Relaxed structures from a DFT study of these cases:
- Al on Ga's site with added F near the interface of amorphous SiO2 on amorphous InGaZnO4 (model 2)
- Al on Ga's site near the interface of amorphous SiO2 on amorphous InGaZnO4 (model 2)

They can include metastable forms and reference structures, such as a clean host or a free molecule. Learned potentials proposed many of the starting structures, and made any amorphous part.

A periodic cell (AlFGa19In20O150Si35Zn20, charge -1), relaxed in HSE06:
246
Lattice="11 0 0 0 11 0 0 0 26.7144" pbc="T T T"
O 6.933 1.378 0.112
In 8.324 5.669 0.051
In 10.996 9.032 0.095
O 3.529 9.068 0.115
Zn 9.008 1.119 0.203
O 7.208 3.872 0.512
Zn 10.681 3.494 0.622
O 6.704 6.858 0.716
O 6.816 9.427 0.916
Zn 5.877 0.089 0.969
O 9.747 10.538 0.991
Ga 2.537 10.54 1.119
Zn 2.687 7.57 1.221
O 9.78 7.849 1.357
O 9.464 2.37 1.72
Zn 2.311 2.572 1.746
O 3.989 6.264 1.702
O 4.228 0.01 1.815
O 1.473 9.171 1.803
O 0.952 4.057 2.024
O 9.041 5.302 2.031
O 1.622 0.858 2.163
Zn 10.724 6.508 2.324
In 8.508 9.228 2.288
Zn 10.514 0.747 2.475
In 7.878 3.394 2.587
In 5.743 6.658 2.598
O 3.533 3.362 2.927
O 1.517 6.822 2.899
In 2.881 5.275 3.214
O 6.593 2.003 3.419
O 7.479 7.619 3.432
Ga 4.559 10.263 3.502
O 8.895 10.835 3.527
O 6.754 5.058 3.625
Ga 1.645 8.564 3.631
O 3.536 8.761 3.74
Ga 8.494 5.955 3.778
O 6.354 10.181 3.793
In 0.095 3.607 3.85
Zn 4.779 2.396 4.019
O 0.109 1.627 4.233
Zn 1.872 0.812 4.302
O 9.136 4.007 4.336
O 4.449 6.277 4.419
O 10.101 6.624 4.359
O 3.844 0.62 4.518
Ga 7.318 0.662 4.502
O 0.896 9.977 4.595
O 1.556 4.656 5.06
Zn 6.926 8.654 5.134
Zn 10.006 10.949 5.186
Ga 5.731 5.136 5.322
O 4.537 3.677 5.55
O 1.794 7.748 5.503
Ga 3.732 7.733 5.482
O 8.618 1.259 5.731
O 5.076 9.004 5.983
O 8.505 9.364 5.99
Ga 2.764 3.631 6.133
In 0.257 6.341 6.092
O 6.617 6.701 6.126
O 2.316 1.833 6.226
O 6.176 0.96 6.261
In 9.025 3.22 6.342
O 7.037 4.202 6.379
Ga 1.106 9.469 6.439
In 4.323 0.06 6.534
O 0.044 10.97 6.905
O 9.551 5.287 7.011
O 3.952 6.7 7.056
O 2.734 9.781 7.199
Zn 6.199 2.676 7.324
O 10.892 3.057 7.299
Ga 7.742 5.769 7.287
Ga 0.872 1.521 7.38
O 10.885 8.312 7.398
Zn 7.904 0.449 7.461
Zn 5.563 7.73 7.528
Al 9.129 8.757 7.477
O 2.821 4.129 7.881
O 8.121 2.415 8.123
O 1.034 6.092 8.166
O 8.315 7.375 8.201
Ga 2.944 5.956 8.377
O 4.174 0.659 8.553
Zn 10.857 4.548 8.554
O 8.665 9.979 8.639
Zn 3.295 2.525 8.886
O 5.411 3.061 9.028
O 7.126 5.348 9.047
O 1.567 1.534 9.079
O 5.423 8.758 9.083
F 6.738 0.362 9.17
Ga 0.653 7.833 9.204
In 3.496 9.686 9.153
O 2.555 7.722 9.532
Ga 8.571 2.768 9.843
O 4.114 5.734 9.841
Ga 8.644 6.304 9.784
Ga 5.629 4.656 9.918
Zn 9.95 10.617 9.935
O 0.609 9.614 9.982
O 9.462 4.481 10.105
O 9.92 1.554 10.185
O 10.281 7.175 10.217
In 7.096 9.259 10.162
In 5.229 1.259 10.376
Ga 0.643 2.045 10.544
O 3.694 2.642 10.855
O 1.019 3.821 10.939
O 3.505 10.568 11.035
O 7.811 7.306 11.11
O 7.377 2.261 11.172
Ga 3.637 7.076 11.158
O 8.767 9.886 11.44
O 6.056 10.626 11.518
Ga 2.737 3.897 11.688
O 5.921 4.803 11.743
In 1.581 10.145 11.742
Zn 10.543 4.749 11.891
O 5.173 7.829 11.968
O 0.901 1.124 12.106
In 9.602 8.049 12.195
O 2.929 5.68 12.256
O 2.619 8.283 12.257
In 7.682 0.521 12.402
Zn 6.859 3.439 12.725
In 6.656 6.503 12.716
O 10.688 6.385 12.817
In 4.418 9.664 12.758
Zn 1.393 7.076 13.16
O 0.246 9.126 13.286
O 6.202 1.835 13.539
O 2.633 3.42 13.469
O 10.323 3.496 13.605
O 8.05 4.773 13.58
O 8.118 7.661 13.793
O 2.408 10.512 13.788
O 8.973 0.713 13.889
In 0.944 2.152 13.877
In 3.46 5.12 14.254
O 5.468 10.479 14.309
O 5.288 6.203 14.435
Si 1.104 9.883 14.468
Si 9.156 4.108 14.58
Si 5.587 0.999 14.79
O 0.154 0.081 15.041
O 2.137 6.514 15.06
Si 9.517 10.985 15.179
O 4.154 1.617 15.251
Si 8.144 8.123 15.34
O 8.304 3.024 15.441
O 8.964 9.496 15.382
O 4.011 8.219 15.615
O 1.608 2.489 15.735
Si 5.29 7.234 15.713
O 1.421 8.922 15.725
O 9.858 4.995 15.77
O 6.588 8.149 15.812
Si 2.498 7.773 16.025
O 6.576 1.162 16.087
Si 3.134 2.462 16.133
O 3.822 4.042 16.177
O 9.165 0.784 16.531
Si 7.969 1.862 16.502
O 8.844 7.213 16.458
O 5.08 6.248 16.985
Si 9.381 5.835 17.066
Si 4.633 4.768 17.43
O 2.51 7.511 17.607
O 3.151 1.988 17.668
O 5.905 3.903 17.822
O 8.222 5.085 17.911
O 7.963 2.442 18.011
O 10.529 6.188 18.152
O 0.747 0.806 18.413
Si 7.375 3.85 18.498
O 3.653 4.837 18.686
Si 2.019 1.79 18.785
Si 2.555 7.924 19.164
O 1.402 3.199 19.276
O 9.875 9.791 19.251
O 2.965 9.464 19.408
Si 10.858 0.069 19.56
Si 10.842 6.556 19.701
O 1.119 7.534 19.765
O 2.898 1.083 19.954
O 3.632 7.07 19.993
O 7.308 3.892 20.105
Si 3.785 5.484 20.167
O 9.923 1.145 20.35
O 9.688 7.444 20.43
O 0.11 5.157 20.491
Si 2.562 10.604 20.495
Si 9.3 9.006 20.592
O 0.966 10.524 20.622
Si 1.25 4.012 20.663
O 5.229 5.292 20.79
O 2.631 4.78 21.04
O 7.712 9.065 20.956
Si 6.473 4.466 21.366
Si 9.402 0.6 21.791
O 0.983 2.889 21.791
O 9.832 9.991 21.824
O 7.785 0.542 21.906
O 3.222 10.442 21.929
O 5.861 3.258 22.24
O 7.368 5.469 22.22
Si 7.268 10.012 22.227
O 5.68 9.874 22.313
O 10.044 1.53 22.935
Si 4.412 10.595 22.986
Si 0.464 2.276 23.184
O 4.85 1.105 23.326
O 9.629 4.987 23.396
O 8.817 7.393 23.367
Si 8.265 5.869 23.499
Si 5.289 2.624 23.59
O 7.873 9.721 23.709
O 1.38 1.222 24.02
O 3.94 3.356 24.161
O 0.475 3.489 24.229
O 0.94 6.007 24.283
O 3.91 9.901 24.339
Si 8.883 8.643 24.395
Si 10.777 4.899 24.503
O 6.438 2.779 24.729
O 3.227 7.354 24.782
O 7.529 5.603 24.877
O 10.314 9.14 24.864
Si 2.068 6.384 25.381
Si 4.012 8.66 25.358
O 5.593 8.32 25.455
Si 1.199 1.276 25.65
Si 3.451 3.52 25.693
O 8.165 8.145 25.786
O 2.779 4.972 25.887
O 10.208 4.905 26.037
O 10.773 1.827 26.163
O 2.355 2.387 26.231
O 1.548 10.83 26.264
Si 6.336 2.839 26.35
Si 6.749 8.213 26.548
O 4.74 3.143 26.636
O 1.324 7.153 26.582

A periodic cell (AlFGa19In20O150Si35Zn20, charge -1), relaxed in HSE06:
246
Lattice="11 0 0 0 11 0 0 0 26.7144" pbc="T T T"
O 7.006 1.453 0.121
In 8.356 5.802 0.095
In 0.018 9.03 0.087
O 3.484 9.051 0.15
Zn 9.032 1.131 0.208
O 7.213 3.972 0.504
Zn 10.73 3.511 0.624
O 6.717 6.999 0.765
O 6.815 9.589 0.979
O 9.77 10.531 0.996
Ga 2.558 10.525 1.14
Zn 2.679 7.55 1.259
O 9.748 7.796 1.293
Zn 6.066 0.414 1.45
O 9.515 2.4 1.745
O 3.966 6.201 1.697
Zn 2.396 2.507 1.835
O 1.44 9.164 1.819
O 4.238 0.004 1.857
O 1.025 4.02 2.061
O 9.04 5.307 2.064
O 1.608 0.832 2.187
Zn 10.702 6.519 2.35
In 8.506 9.197 2.255
Zn 10.52 0.726 2.469
In 7.861 3.402 2.523
In 5.719 6.643 2.591
O 1.492 6.797 2.929
O 6.563 1.841 3.071
O 3.564 3.283 3.088
In 2.851 5.21 3.192
O 7.464 7.611 3.455
Ga 4.474 10.205 3.522
O 8.838 10.805 3.508
O 6.735 5.035 3.634
Ga 1.595 8.553 3.64
O 3.487 8.674 3.693
In 0.051 3.559 3.828
Ga 8.464 5.942 3.8
O 6.28 10.169 3.855
O 0.038 1.585 4.255
Zn 4.764 2.281 4.255
O 9.098 3.969 4.347
Ga 7.261 0.689 4.406
Zn 1.799 0.787 4.356
O 4.432 6.254 4.394
O 10.063 6.629 4.378
O 3.692 0.466 4.592
O 0.821 9.932 4.63
O 1.474 4.662 5.085
Zn 6.952 8.665 5.156
Zn 9.935 10.856 5.176
Ga 5.707 5.173 5.339
Ga 3.687 7.671 5.446
O 1.768 7.752 5.546
O 8.509 1.215 5.715
O 4.492 3.78 5.681
O 5.869 1.399 5.757
O 5.016 8.925 5.931
O 8.576 9.325 6.024
In 0.236 6.334 6.086
O 2.215 1.904 6.223
Ga 2.701 3.678 6.163
O 6.614 6.725 6.154
In 8.954 3.189 6.346
O 7.054 4.237 6.383
Ga 1.111 9.475 6.484
In 4.489 10.975 6.541
O 10.986 10.956 6.922
O 9.544 5.29 7.038
O 3.921 6.648 7.037
Zn 6.065 2.738 7.199
Ga 7.748 5.802 7.297
O 2.734 9.847 7.257
Ga 0.827 1.503 7.387
O 10.738 2.972 7.419
Zn 8.067 0.396 7.457
Zn 5.496 7.75 7.511
O 10.886 8.33 7.477
Al 9.137 8.773 7.556
F 6.37 10.482 7.571
O 2.71 4.115 7.941
O 7.989 2.271 8.139
O 1.016 6.095 8.174
O 8.3 7.4 8.285
Ga 2.924 5.949 8.386
Zn 10.885 4.535 8.546
O 4.275 0.679 8.577
O 8.626 9.986 8.759
Zn 3.263 2.492 8.861
O 5.402 3.088 8.976
O 7.166 5.304 9.046
O 1.562 1.473 9.081
Ga 0.651 7.806 9.23
O 5.339 8.555 9.198
In 3.533 9.698 9.175
O 2.55 7.708 9.552
Ga 8.583 2.73 9.8
O 4.118 5.716 9.838
Ga 8.683 6.226 9.803
Ga 5.642 4.666 9.895
O 0.571 9.569 10.049
O 9.47 4.416 10.115
In 7.106 9.039 10.14
Zn 9.93 10.573 10.06
O 9.91 1.519 10.222
In 5.282 1.365 10.336
O 10.303 7.1 10.257
Ga 0.647 2.009 10.543
O 3.695 2.635 10.834
O 1.029 3.783 10.949
O 7.341 2.202 11.093
Ga 3.673 7.07 11.134
O 7.834 7.202 11.141
O 3.509 10.544 11.072
O 6.154 10.667 11.173
O 8.743 9.773 11.509
Ga 2.754 3.893 11.676
O 5.934 4.773 11.726
In 1.582 10.113 11.757
Zn 10.56 4.7 11.904
O 5.216 7.824 11.981
O 0.906 1.09 12.111
In 9.626 7.973 12.234
O 2.961 5.669 12.256
O 2.651 8.25 12.273
In 7.636 0.431 12.377
Zn 6.909 3.412 12.669
In 6.666 6.452 12.744
In 4.366 9.604 12.767
O 10.723 6.321 12.853
Zn 1.425 7.031 13.163
O 0.274 9.067 13.302
O 6.199 1.837 13.477
O 2.654 3.398 13.456
O 10.339 3.453 13.625
O 8.078 4.73 13.559
O 8.138 7.591 13.824
O 2.422 10.472 13.811
O 8.916 0.665 13.874
In 0.971 2.127 13.873
O 5.578 10.482 14.147
In 3.473 5.09 14.26
O 5.296 6.182 14.437
Si 1.108 9.847 14.482
Si 9.173 4.083 14.587
Si 5.618 0.986 14.73
O 0.141 0.056 15.004
O 2.161 6.49 15.078
O 4.175 1.543 15.23
Si 9.503 10.954 15.156
Si 8.15 8.088 15.359
O 8.981 9.455 15.382
O 8.308 3.014 15.454
O 4.021 8.212 15.601
O 1.65 2.448 15.726
Si 5.297 7.218 15.711
O 1.427 8.902 15.748
O 9.864 4.989 15.768
O 6.586 8.147 15.805
O 6.595 1.127 16.032
Si 2.513 7.756 16.037
Si 3.176 2.415 16.125
O 3.875 3.991 16.163
O 9.172 0.761 16.508
Si 7.974 1.835 16.494
O 8.817 7.181 16.499
O 5.09 6.224 16.974
Si 9.395 5.808 17.085
Si 4.654 4.742 17.431
O 2.549 7.504 17.617
O 3.182 1.96 17.664
O 5.926 3.894 17.85
O 8.265 5.023 17.932
O 7.942 2.388 18.012
O 10.547 6.182 18.158
O 0.776 0.787 18.408
Si 7.396 3.808 18.526
O 3.656 4.824 18.669
Si 2.045 1.773 18.785
Si 2.584 7.914 19.178
O 1.426 3.179 19.279
O 9.893 9.784 19.253
O 3.004 9.45 19.424
Si 10.885 0.055 19.561
Si 10.863 6.552 19.709
O 1.14 7.531 19.763
O 2.926 1.071 19.951
O 3.654 7.048 19.999
O 7.347 3.859 20.133
Si 3.81 5.46 20.158
O 9.962 1.147 20.341
O 9.71 7.441 20.438
O 0.143 5.151 20.491
Si 2.592 10.596 20.504
Si 9.314 9.006 20.601
O 0.996 10.507 20.617
Si 1.275 3.997 20.669
O 5.268 5.267 20.747
O 2.665 4.754 21.037
O 7.727 9.07 20.966
Si 6.491 4.449 21.382
Si 9.419 0.608 21.778
O 1 2.888 21.806
O 9.853 10.001 21.817
O 7.798 0.558 21.856
O 3.248 10.456 21.939
O 5.846 3.249 22.24
Si 7.28 10.039 22.225
O 7.356 5.456 22.264
O 5.695 9.878 22.34
O 10.052 1.532 22.929
Si 4.423 10.598 23.017
Si 0.466 2.286 23.201
O 4.876 1.102 23.364
O 9.632 5.066 23.423
O 8.749 7.453 23.379
Si 8.25 5.914 23.533
Si 5.299 2.629 23.61
O 7.91 9.809 23.705
O 1.388 1.244 24.042
O 3.947 3.353 24.181
O 0.437 3.504 24.234
O 0.969 6.009 24.295
O 3.871 9.905 24.349
Si 8.868 8.7 24.411
Si 10.779 4.931 24.527
O 6.461 2.829 24.726
O 3.257 7.352 24.817
O 7.545 5.671 24.93
O 10.33 9.128 24.86
Si 2.091 6.382 25.401
Si 4 8.686 25.394
O 5.588 8.418 25.505
Si 1.224 1.283 25.676
Si 3.473 3.518 25.719
O 8.137 8.281 25.816
O 2.789 4.966 25.906
O 10.221 4.936 26.065
O 10.797 1.839 26.185
O 2.384 2.382 26.261
O 1.56 10.832 26.282
Si 6.379 2.892 26.351
O 1.331 7.144 26.598
Si 6.735 8.378 26.611
O 4.773 3.161 26.651

A periodic cell (AlFGa19In20O150Si35Zn20, charge +2, net moment 1 μB), relaxed in HSE06:
246
Lattice="11 0 0 0 11 0 0 0 26.7144" pbc="T T T"
O 7.005 1.315 0.116
O 3.638 9.066 0.109
Zn 8.987 0.982 0.211
Zn 10.617 3.378 0.491
O 7.253 3.828 0.506
O 6.8 6.845 0.655
Zn 5.96 0.003 0.937
O 6.923 9.369 0.878
O 9.874 10.444 1.03
O 9.998 7.629 1.065
Ga 2.679 10.537 1.074
Zn 2.833 7.626 1.255
Zn 2.34 2.733 1.563
Zn 0.176 6.194 1.609
O 9.485 2.289 1.686
O 4.078 6.267 1.716
O 0.856 4.185 1.843
O 1.554 9.21 1.775
O 4.349 10.985 1.84
O 9.082 5.265 2.002
In 8.718 8.91 2.01
Zn 10.87 0.816 2.134
O 1.824 0.943 2.052
In 5.867 6.648 2.524
In 7.956 3.428 2.58
O 1.547 6.847 2.905
O 3.342 3.441 2.976
O 8.396 0.224 3.138
In 2.989 5.416 3.317
O 7.565 7.703 3.339
O 6.534 2.211 3.495
O 6.872 5.15 3.647
Ga 1.637 8.613 3.617
Ga 4.596 10.329 3.557
In 0.176 3.706 3.747
Ga 8.671 6.001 3.715
O 9.212 10.323 3.663
O 3.554 8.838 3.755
O 0.207 1.685 3.998
Zn 4.699 2.563 3.96
O 6.373 10.325 4.032
Zn 1.978 0.889 4.251
O 9.249 4.038 4.356
O 4.562 6.412 4.414
O 3.913 0.731 4.548
O 10.067 6.846 4.46
O 0.973 10.092 4.591
Ga 7.06 0.95 4.72
O 1.577 4.704 5.047
Zn 6.822 8.622 5.006
Zn 10.265 0.379 5.126
Ga 5.815 5.251 5.311
O 4.551 3.815 5.524
Ga 3.747 7.835 5.487
O 1.811 7.87 5.508
O 8.632 1.32 5.68
In 0.295 6.388 6.006
O 5.06 9.117 6.022
Ga 2.788 3.699 6.149
O 6.711 6.863 6.101
F 8.506 9.187 6.098
O 2.304 1.906 6.246
O 6.168 1.117 6.411
In 9.055 3.358 6.407
O 7.077 4.332 6.398
Ga 1.102 9.55 6.458
In 4.299 0.153 6.588
O 0.038 0.091 6.877
O 9.572 5.374 7.029
O 4.051 6.755 7.011
Ga 7.818 5.955 7.3
O 2.698 9.936 7.277
Zn 6.171 2.903 7.378
Zn 7.974 0.651 7.482
Ga 0.886 1.602 7.458
O 10.875 3.132 7.459
Zn 5.619 7.821 7.521
O 10.871 8.483 7.539
Al 9.127 8.854 7.69
O 2.88 4.156 7.907
O 1.22 6.208 7.895
O 8.06 2.464 8.184
Ga 3.032 6.015 8.312
O 8.312 7.49 8.368
O 4.365 0.682 8.643
Zn 10.989 4.756 8.577
O 8.507 10.217 8.577
Zn 3.274 2.553 8.937
O 7.091 5.427 8.986
O 1.605 1.453 9.128
O 5.39 3.147 9.084
O 5.407 8.825 9.068
Ga 0.585 7.683 9.216
In 3.514 9.738 9.197
O 2.463 7.809 9.594
O 4.155 5.874 9.808
O 10.473 6.301 9.758
Ga 5.633 4.758 9.931
Ga 8.631 6.067 9.891
Ga 8.523 2.652 9.956
O 9.899 1.447 10.147
Zn 9.611 10.543 10.157
In 5.23 1.419 10.465
O 10.986 9.11 10.469
Ga 0.607 1.973 10.57
O 9.05 4.296 10.563
In 6.746 8.846 10.582
O 3.626 2.671 10.884
O 0.933 3.772 10.907
O 3.244 10.532 11.056
O 7.236 2.016 11.153
Ga 3.612 7.092 11.188
O 7.954 7.144 11.225
O 5.826 10.643 11.398
O 8.427 9.77 11.577
Ga 2.624 3.902 11.712
O 5.959 4.794 11.733
In 1.398 10.024 11.782
Zn 10.44 4.689 11.939
O 5.272 7.874 11.904
O 0.805 1.048 12.137
O 2.946 5.666 12.251
In 9.587 8.124 12.346
O 2.667 8.255 12.36
In 7.347 0.342 12.638
Zn 6.943 3.403 12.649
O 10.725 6.445 12.619
In 6.718 6.385 12.849
In 4.236 9.717 12.811
Zn 1.379 7.052 13.24
O 0.251 9.075 13.416
O 2.533 3.432 13.48
O 6.114 1.949 13.578
O 10.299 3.479 13.644
O 8.026 4.729 13.634
O 2.385 10.506 13.833
O 8.88 0.611 13.881
In 0.896 2.111 13.916
O 8.129 7.612 13.875
O 5.58 10.569 14.155
In 3.42 5.097 14.293
O 5.239 6.239 14.416
Si 9.146 4.08 14.64
Si 1.1 9.896 14.569
Si 5.546 1.064 14.817
O 0.112 0.106 15.04
O 2.117 6.537 15.08
Si 9.471 10.953 15.196
O 4.077 1.55 15.261
Si 8.127 8.099 15.424
O 8.999 9.439 15.414
O 8.32 2.989 15.498
O 3.986 8.253 15.603
Si 5.258 7.256 15.717
O 1.583 2.487 15.76
O 9.855 5.027 15.763
O 6.552 8.181 15.81
O 1.419 8.956 15.827
O 6.535 1.169 16.098
Si 2.491 7.784 16.073
Si 3.103 2.449 16.166
O 3.825 4.018 16.175
O 9.111 0.728 16.549
Si 7.943 1.829 16.55
O 8.768 7.18 16.554
O 5.045 6.247 16.958
Si 9.407 5.819 17.108
Si 4.652 4.757 17.432
O 2.547 7.481 17.636
O 3.163 1.985 17.691
O 5.96 3.923 17.756
O 8.31 5.009 17.957
O 7.934 2.379 18.059
O 10.589 6.2 18.137
O 0.767 0.796 18.409
Si 7.392 3.818 18.51
O 3.716 4.802 18.715
Si 2.027 1.782 18.809
Si 2.589 7.91 19.196
O 9.892 9.784 19.224
O 1.408 3.192 19.285
O 2.995 9.453 19.419
Si 10.875 0.055 19.55
Si 10.871 6.554 19.7
O 1.152 7.522 19.793
O 2.906 1.078 19.975
O 3.673 7.051 20.007
O 7.295 3.876 20.103
Si 3.811 5.466 20.196
O 9.943 1.136 20.339
O 9.701 7.432 20.404
O 0.111 5.152 20.491
Si 2.574 10.591 20.498
Si 9.31 8.992 20.555
O 0.978 10.506 20.617
Si 1.254 4.015 20.663
O 5.229 5.272 20.873
O 7.721 9.045 20.914
O 2.633 4.777 21.048
Si 6.507 4.459 21.377
Si 9.402 0.581 21.765
O 0.979 2.906 21.81
O 9.832 9.972 21.799
O 7.783 0.525 21.875
O 3.229 10.435 21.938
O 7.439 5.464 22.194
Si 7.281 9.989 22.181
O 5.962 3.223 22.254
O 5.696 9.818 22.297
O 10.046 1.491 22.932
Si 4.443 10.563 22.961
Si 0.462 2.237 23.164
O 4.92 1.054 23.333
O 8.914 7.388 23.33
O 9.708 4.986 23.381
Si 8.342 5.872 23.454
Si 5.378 2.567 23.572
O 7.901 9.706 23.668
O 1.401 1.174 23.982
O 4.026 3.307 24.14
O 0.461 3.402 24.282
O 1.043 5.931 24.324
Si 8.954 8.661 24.321
O 3.931 9.876 24.326
Si 10.841 4.859 24.486
O 6.51 2.725 24.736
O 7.596 5.612 24.836
O 3.273 7.32 24.83
O 10.384 9.184 24.795
Si 4.073 8.642 25.328
Si 2.179 6.285 25.413
O 5.65 8.296 25.4
Si 1.258 1.207 25.598
Si 3.543 3.441 25.658
O 8.249 8.176 25.732
O 2.904 4.896 25.916
O 10.276 4.894 26.034
O 10.831 1.67 26.213
O 2.397 2.343 26.188
O 1.644 10.764 26.223
Si 6.399 2.775 26.345
Si 6.825 8.188 26.458
O 4.793 3.03 26.646
In 8.377 5.62 26.708
O 1.443 7.005 26.674
In 0.168 9.023 26.673

A periodic cell (AlFGa19In20O150Si35Zn20, net moment 1 μB), relaxed in HSE06:
246
Lattice="11 0 0 0 11 0 0 0 26.7144" pbc="T T T"
In 8.349 5.679 0.023
In 0.036 8.983 0.041
O 6.939 1.354 0.059
O 3.545 9.059 0.105
Zn 9.006 1.058 0.16
O 7.225 3.859 0.464
Zn 10.642 3.451 0.601
O 6.729 6.856 0.704
Zn 5.843 0.059 0.851
O 6.816 9.412 0.901
O 9.765 10.475 0.944
Ga 2.54 10.533 1.106
Zn 2.716 7.564 1.212
O 9.829 7.748 1.286
O 9.439 2.301 1.699
Zn 2.263 2.599 1.681
O 4.014 6.26 1.702
O 4.237 0.009 1.788
O 1.479 9.167 1.795
O 0.879 4.061 2.025
O 9.021 5.268 2.02
O 1.617 0.865 2.164
In 8.564 9.131 2.185
Zn 10.783 6.4 2.263
Zn 10.549 0.72 2.426
In 7.88 3.416 2.516
In 5.768 6.66 2.58
O 3.507 3.366 2.852
O 1.546 6.814 2.889
In 2.907 5.277 3.223
O 6.587 1.99 3.311
O 7.515 7.617 3.41
Ga 4.564 10.265 3.47
O 8.976 10.759 3.45
O 6.759 5.059 3.627
Ga 1.649 8.554 3.618
O 3.54 8.774 3.735
Ga 8.509 5.94 3.764
O 6.354 10.174 3.813
Zn 4.771 2.418 3.915
In 0.081 3.581 3.873
Ga 7.464 0.614 4.155
Zn 1.826 0.792 4.258
O 0.042 1.592 4.26
O 9.1 3.937 4.326
O 10.149 6.529 4.32
O 4.459 6.296 4.418
O 3.86 0.646 4.468
O 0.903 9.966 4.591
O 1.572 4.617 5.05
Zn 6.944 8.655 5.131
Zn 9.9 10.889 5.246
Ga 5.727 5.143 5.309
O 4.529 3.674 5.455
O 1.797 7.744 5.504
Ga 3.738 7.741 5.478
O 8.313 1.178 5.712
O 8.593 9.284 5.927
O 5.043 9.054 5.986
Ga 2.788 3.599 6.11
In 0.268 6.311 6.083
O 6.627 6.72 6.112
O 2.342 1.78 6.227
In 8.967 3.166 6.31
O 6.996 4.21 6.412
Ga 1.064 9.448 6.43
In 4.109 0.097 6.483
O 5.946 1.025 6.841
O 10.998 10.97 6.89
O 9.532 5.257 6.975
O 3.965 6.728 7.064
O 10.869 3.031 7.222
Ga 7.745 5.781 7.287
O 2.657 9.809 7.254
Ga 0.856 1.505 7.371
O 10.883 8.299 7.41
Zn 6.208 2.845 7.548
Zn 5.58 7.762 7.512
Al 9.126 8.748 7.477
Zn 7.806 0.472 7.599
O 2.899 4.13 7.845
O 8.135 2.429 8.148
O 1.037 6.055 8.143
O 8.322 7.364 8.199
Ga 2.951 5.961 8.372
O 4.231 0.678 8.542
Zn 10.817 4.527 8.505
O 8.616 9.979 8.613
Zn 3.311 2.579 8.931
O 1.606 1.551 9.043
O 7.12 5.35 9.057
O 5.445 8.779 9.077
O 5.397 3.078 9.226
Ga 0.649 7.833 9.207
In 3.513 9.636 9.156
F 6.807 0.434 9.418
O 2.544 7.708 9.517
Ga 8.649 6.307 9.794
Ga 8.616 2.766 9.883
O 4.113 5.748 9.854
Zn 9.923 10.603 9.921
Ga 5.65 4.718 10.008
O 0.599 9.619 9.979
O 9.98 1.545 10.102
O 9.481 4.492 10.084
O 10.276 7.188 10.215
In 7.053 9.241 10.26
In 5.15 1.225 10.507
Ga 0.688 2.036 10.537
O 3.58 2.564 10.911
O 1.02 3.822 10.935
O 3.517 10.571 11.003
O 7.811 7.296 11.127
Ga 3.646 7.071 11.183
O 7.492 2.316 11.266
O 8.757 9.892 11.439
O 6.03 10.614 11.623
Ga 2.715 3.905 11.726
In 1.579 10.153 11.733
O 5.906 4.824 11.822
Zn 10.557 4.755 11.892
O 5.189 7.846 11.967
O 0.901 1.126 12.109
In 9.61 8.059 12.208
O 2.628 8.294 12.243
O 2.935 5.687 12.276
In 7.689 0.54 12.428
Zn 6.891 3.459 12.786
O 10.7 6.397 12.807
In 6.672 6.521 12.772
In 4.395 9.653 12.821
Zn 1.399 7.089 13.182
O 0.263 9.132 13.285
O 6.181 1.837 13.539
O 2.615 3.44 13.499
O 10.324 3.52 13.6
O 8.066 4.825 13.602
O 8.128 7.71 13.802
O 2.429 10.505 13.77
O 9.01 0.726 13.884
In 0.928 2.163 13.892
In 3.469 5.131 14.283
O 5.449 10.484 14.361
O 5.291 6.228 14.458
Si 1.121 9.892 14.467
Si 9.17 4.136 14.589
Si 5.582 1.011 14.812
O 0.179 0.098 15.033
O 2.146 6.542 15.057
Si 9.539 0.009 15.188
O 4.155 1.642 15.266
O 8.3 3.042 15.417
Si 8.162 8.152 15.359
O 8.974 9.528 15.403
O 4.022 8.239 15.63
O 1.601 2.492 15.748
Si 5.3 7.252 15.743
O 1.437 8.944 15.728
O 9.88 4.999 15.786
O 6.608 8.153 15.838
Si 2.508 7.791 16.038
O 6.593 1.181 16.088
Si 3.126 2.477 16.15
O 3.809 4.062 16.191
O 8.89 7.234 16.447
O 9.193 0.827 16.526
Si 7.983 1.889 16.497
O 5.076 6.263 17.006
Si 9.394 5.851 17.073
Si 4.628 4.781 17.447
O 2.507 7.517 17.614
O 3.151 2.006 17.683
O 5.903 3.91 17.815
O 8.204 5.122 17.891
O 7.984 2.478 18
O 10.535 6.184 18.167
O 0.747 0.821 18.419
Si 7.375 3.877 18.487
O 3.652 4.846 18.702
Si 2.016 1.805 18.798
Si 2.549 7.937 19.172
O 9.874 9.801 19.245
O 1.4 3.215 19.284
O 2.954 9.479 19.402
Si 10.853 0.081 19.56
Si 10.842 6.565 19.714
O 1.113 7.548 19.772
O 2.892 1.096 19.968
O 3.625 7.085 20.004
O 7.311 3.914 20.091
Si 3.783 5.5 20.18
O 9.914 1.154 20.349
O 9.681 7.451 20.43
O 0.112 5.171 20.512
Si 2.553 10.612 20.496
Si 9.294 9.014 20.582
O 0.957 10.538 20.627
Si 1.252 4.026 20.672
O 5.231 5.318 20.795
O 7.706 9.074 20.942
O 2.633 4.791 21.056
Si 6.471 4.475 21.352
Si 9.393 0.604 21.787
O 0.983 2.898 21.797
O 9.821 9.996 21.82
O 7.775 0.548 21.906
O 3.213 10.432 21.93
O 5.849 3.256 22.206
O 7.373 5.462 22.218
Si 7.264 10.015 22.215
O 5.677 9.865 22.31
O 10.041 1.526 22.936
Si 4.409 10.591 22.974
Si 0.463 2.269 23.177
O 4.849 1.1 23.311
O 8.826 7.391 23.349
O 9.633 4.981 23.401
Si 8.272 5.869 23.486
Si 5.287 2.62 23.555
O 7.872 9.72 23.699
O 1.385 1.212 24.008
O 3.938 3.347 24.141
O 0.473 3.468 24.243
O 0.951 5.989 24.282
O 3.915 9.907 24.34
Si 8.892 8.646 24.366
Si 10.784 4.885 24.5
O 6.446 2.783 24.687
O 3.233 7.347 24.765
O 10.331 9.131 24.83
O 7.532 5.62 24.868
Si 4.016 8.654 25.339
Si 2.088 6.365 25.366
O 5.596 8.307 25.434
Si 1.206 1.264 25.632
Si 3.464 3.508 25.674
O 8.179 8.159 25.771
O 2.802 4.962 25.884
O 10.221 4.892 26.039
O 10.776 1.792 26.163
O 2.354 2.385 26.227
Si 6.349 2.825 26.304
O 1.565 10.822 26.255
Si 6.756 8.202 26.518
O 4.755 3.116 26.61
O 1.353 7.137 26.576
